Relaxed structures from a DFT study of these cases:
- P in place of one Ru atom in the top plane of the Al/Ru-terminated RuAl(110) surface
- P in place of one Ru atom 2.1 Å below the Al/Ru-terminated RuAl(110) surface
- P in place of one Ru atom 4.2 Å below the Al/Ru-terminated RuAl(110) surface

They can include metastable forms, forms that only their symmetry keeps from distorting, and reference structures, such as a clean host or a free molecule. Many lattices were held, and may come from another functional. Learned potentials proposed many of the starting structures, and made any amorphous part.

A slab (36 Al, 1 P and 35 Ru atoms), relaxed in rev-vdW-DF2 with the first 24 atoms held:
72
Lattice="8.9748 0 0 -2.9916 8.4615 0 0 0 24.1" pbc="T T F"
Ru 4.487 0 5.5
Al 1.994 0.705 5.5
Ru -0.499 1.41 5.5
Al 5.983 2.115 5.5
Ru 3.49 2.821 5.5
Al 0.997 3.526 5.5
Ru -1.496 4.231 5.5
Al 4.986 4.936 5.5
Ru 2.493 5.641 5.5
Al 0 6.346 5.5
Ru -2.493 7.051 5.5
Al 3.989 7.756 5.5
Al 0 0 7.615
Ru 6.482 0.705 7.615
Al 3.989 1.41 7.615
Ru 1.496 2.115 7.615
Al -0.997 2.821 7.615
Ru 5.485 3.526 7.615
Al 2.992 4.231 7.615
Ru 0.499 4.936 7.615
Al -1.994 5.641 7.615
Ru 4.487 6.346 7.615
Al 1.994 7.051 7.615
Ru -0.499 7.756 7.615
Al 1.996 0.698 9.681
Ru 8.473 1.411 9.727
Al 5.981 2.119 9.717
Ru 3.492 2.822 9.725
Al 0.996 3.532 9.71
Ru 7.478 4.231 9.725
Al 4.985 4.934 9.713
Ru 2.493 5.644 9.725
Al -0.001 6.344 9.709
Ru 6.478 7.045 9.728
Al 3.99 7.754 9.718
Ru 1.5 8.459 9.729
Ru 6.48 0.707 11.827
Ru 1.502 2.075 11.782
Al -1.001 2.83 11.846
Ru 5.496 3.542 11.839
Al 2.989 4.226 11.844
Ru 0.497 4.946 11.829
Ru 4.477 6.328 11.838
Ru -0.502 7.783 11.806
Al 4.004 1.422 11.853
Al -1.994 5.644 11.861
Al 1.999 7.05 11.856
Al 5.967 8.443 11.852
Al 1.03 3.426 13.787
Ru 8.462 1.413 13.941
Al 5.984 2.132 13.926
Al -0.029 6.427 13.858
Al 3.979 7.737 13.916
Al 1.989 0.724 13.961
Ru 3.493 2.835 13.952
Ru -1.403 4.258 14.027
Al 4.995 4.942 13.961
Ru 2.413 5.597 14.015
Ru -2.487 7.053 13.969
Ru 1.49 8.46 13.959
P 0.562 4.764 15.852
Ru 6.452 0.675 16.027
Ru 1.452 2.289 16.039
Ru -0.518 7.751 16.047
Al 0.012 0.062 16.072
Al 3.954 1.419 16.077
Al 7.894 2.707 16.075
Ru 5.518 3.485 16.052
Al 3.161 4.248 16.091
Al 6.855 5.651 16.084
Ru 4.453 6.423 16.051
Al 1.997 7.093 16.06

A slab (36 Al, 1 P and 35 Ru atoms), relaxed in rev-vdW-DF2 with the first 24 atoms held:
72
Lattice="8.9748 0 0 -2.9916 8.4615 0 0 0 24.1" pbc="T T F"
Ru 4.487 0 5.5
Al 1.994 0.705 5.5
Ru -0.499 1.41 5.5
Al 5.983 2.115 5.5
Ru 3.49 2.821 5.5
Al 0.997 3.526 5.5
Ru -1.496 4.231 5.5
Al 4.986 4.936 5.5
Ru 2.493 5.641 5.5
Al 0 6.346 5.5
Ru -2.493 7.051 5.5
Al 3.989 7.756 5.5
Al 0 0 7.615
Ru 6.482 0.705 7.615
Al 3.989 1.41 7.615
Ru 1.496 2.115 7.615
Al -0.997 2.821 7.615
Ru 5.485 3.526 7.615
Al 2.992 4.231 7.615
Ru 0.499 4.936 7.615
Al -1.994 5.641 7.615
Ru 4.487 6.346 7.615
Al 1.994 7.051 7.615
Ru -0.499 7.756 7.615
Ru 4.486 0.008 9.729
Al 1.99 0.698 9.715
Ru -0.499 1.41 9.718
Al 5.99 2.116 9.718
Ru 3.495 2.81 9.717
Al 1.007 3.523 9.695
Ru -1.487 4.229 9.722
Al 4.988 4.927 9.695
Ru 2.493 5.649 9.744
Al -0.001 6.356 9.705
Ru 6.477 7.05 9.721
Al 3.983 7.764 9.702
Al 0.014 0.017 11.838
Ru 6.467 0.679 11.843
Ru 1.498 2.139 11.824
Al 7.955 2.791 11.844
Ru 5.466 3.546 11.827
Al 2.994 4.232 11.805
Ru 0.482 4.919 11.813
Al -1.984 5.647 11.839
Ru 4.506 6.354 11.809
Ru -0.477 7.753 11.84
Al 3.98 1.434 11.859
Al 1.987 7.047 11.85
Ru 4.468 0.055 13.947
Al 1.977 0.709 13.923
Al 5.975 2.156 13.919
Al 0.932 3.374 13.916
Al 5.153 4.888 13.916
Al -0.013 6.389 13.925
Ru 6.434 7.04 13.946
Al 3.944 7.74 13.927
Ru 8.435 1.361 13.961
Ru 3.442 2.967 13.999
Ru -1.404 4.247 13.956
P 2.662 5.188 14.476
Ru 0.861 4.987 15.895
Ru 4.205 6.142 15.915
Ru 6.51 0.762 16.001
Ru -0.537 7.752 16.021
Al 3.995 1.408 16.074
Ru 1.483 1.991 16.066
Al -0.891 2.899 16.081
Ru 5.563 3.477 16.071
Al 6.98 5.633 16.05
Al 5.901 8.346 16.076
Al 1.934 7.292 16.243
Al 3.1 3.873 16.642

A slab (36 Al, 1 P and 35 Ru atoms), relaxed in rev-vdW-DF2 with the first 24 atoms held:
72
Lattice="8.9748 0 0 -2.9916 8.4615 0 0 0 24.1" pbc="T T F"
Ru 4.487 0 5.5
Al 1.994 0.705 5.5
Ru -0.499 1.41 5.5
Al 5.983 2.115 5.5
Ru 3.49 2.821 5.5
Al 0.997 3.526 5.5
Ru -1.496 4.231 5.5
Al 4.986 4.936 5.5
Ru 2.493 5.641 5.5
Al 0 6.346 5.5
Ru -2.493 7.051 5.5
Al 3.989 7.756 5.5
Al 0 0 7.615
Ru 6.482 0.705 7.615
Al 3.989 1.41 7.615
Ru 1.496 2.115 7.615
Al -0.997 2.821 7.615
Ru 5.485 3.526 7.615
Al 2.992 4.231 7.615
Ru 0.499 4.936 7.615
Al -1.994 5.641 7.615
Ru 4.487 6.346 7.615
Al 1.994 7.051 7.615
Ru -0.499 7.756 7.615
Ru 4.483 0.01 9.717
Al 1.988 0.704 9.719
Ru -0.498 1.41 9.718
Al 5.988 2.122 9.716
Ru 3.492 2.813 9.729
Al 1.003 3.517 9.702
Ru -1.491 4.232 9.722
Al 4.988 4.926 9.706
Ru 2.494 5.633 9.744
Al -0.002 6.355 9.695
Ru 6.473 7.054 9.724
Al 3.98 7.759 9.696
Al 0.024 0.032 11.845
Ru 6.479 0.679 11.825
Ru 1.513 2.143 11.842
Al 7.964 2.803 11.838
Ru 5.464 3.527 11.841
Ru 0.481 4.927 11.807
Al 6.97 5.634 11.84
Ru 4.506 6.364 11.813
Al 1.993 7.048 11.807
Ru -0.478 7.736 11.827
Al 3.998 1.386 11.856
Al 3 4.236 11.852
Al 2.003 0.664 13.918
Al 6.002 2.109 13.926
Ru 3.51 2.763 13.946
Al 1.045 3.547 13.928
Ru -1.449 4.241 13.948
Al 4.998 4.893 13.927
Al -0.166 6.39 13.915
Al 4.056 7.908 13.918
Ru -0.455 1.461 13.961
Ru 6.391 7.035 13.956
Ru 1.544 8.313 14.003
P 2.32 6.103 14.501
Ru 0.771 5.138 15.924
Ru 4.134 6.299 15.901
Ru 1.468 2.059 16
Ru 5.521 3.532 16.021
Ru 6.495 0.828 16.069
Al 3.984 1.413 16.075
Al -0.917 2.933 16.077
Al -1.993 5.649 16.052
Ru -0.576 7.805 16.072
Al 5.88 8.385 16.08
Al 3.051 3.994 16.236
Al 1.886 7.411 16.655

A slab (36 Al, 1 P and 35 Ru atoms), relaxed in rev-vdW-DF2 with the first 24 atoms held:
72
Lattice="8.9748 0 0 -2.9916 8.4615 0 0 0 24.1" pbc="T T F"
Ru 4.487 0 5.5
Al 1.994 0.705 5.5
Ru -0.499 1.41 5.5
Al 5.983 2.115 5.5
Ru 3.49 2.821 5.5
Al 0.997 3.526 5.5
Ru -1.496 4.231 5.5
Al 4.986 4.936 5.5
Ru 2.493 5.641 5.5
Al 0 6.346 5.5
Ru -2.493 7.051 5.5
Al 3.989 7.756 5.5
Al 0 0 7.615
Ru 6.482 0.705 7.615
Al 3.989 1.41 7.615
Ru 1.496 2.115 7.615
Al -0.997 2.821 7.615
Ru 5.485 3.526 7.615
Al 2.992 4.231 7.615
Ru 0.499 4.936 7.615
Al -1.994 5.641 7.615
Ru 4.487 6.346 7.615
Al 1.994 7.051 7.615
Ru -0.499 7.756 7.615
Al 2.003 0.709 9.715
Ru -0.493 1.413 9.717
Al 5.972 2.122 9.707
Ru 3.514 2.821 9.728
Al 1.011 3.541 9.71
Ru 7.46 4.205 9.735
Al 4.977 4.962 9.722
Ru 2.495 5.667 9.72
Al -0.023 6.317 9.715
Ru 6.463 7.067 9.718
Al 3.995 7.746 9.673
Ru 1.491 8.449 9.722
Al 3.941 1.452 11.825
Ru 1.451 2.116 11.824
Al 7.95 2.842 11.834
Ru 5.456 3.593 11.844
Al 2.973 4.241 11.839
Ru 0.474 4.893 11.85
Al -1.993 5.667 11.838
Al 1.925 6.914 11.83
Ru -0.43 7.755 11.825
Al -2.833 8.418 11.819
Ru 4.443 6.482 11.903
P 6.598 0.382 12.239
Ru 4.654 0.015 13.847
Al 2.011 0.693 13.925
Ru 8.344 1.306 13.855
Ru 3.493 2.807 13.924
Ru 7.478 4.222 13.93
Al 0.024 6.357 13.946
Al 5.945 2.227 14.027
Al 0.972 3.461 13.951
Al 4.985 4.937 14.005
Ru 2.476 5.596 13.97
Ru -2.462 7.039 13.961
Al 4.056 7.545 14.25
Al 3.988 1.397 16.026
Ru 1.468 2.061 16.018
Al -0.98 2.802 16.03
Ru 0.508 4.914 16.033
Ru -0.456 7.758 16.018
Ru 6.479 0.719 16.071
Ru 5.496 3.524 16.108
Al 2.97 4.157 16.076
Al -1.949 5.633 16.07
Al 2.011 7.04 16.087
Al 5.98 8.418 16.091
Ru 4.515 6.224 16.217
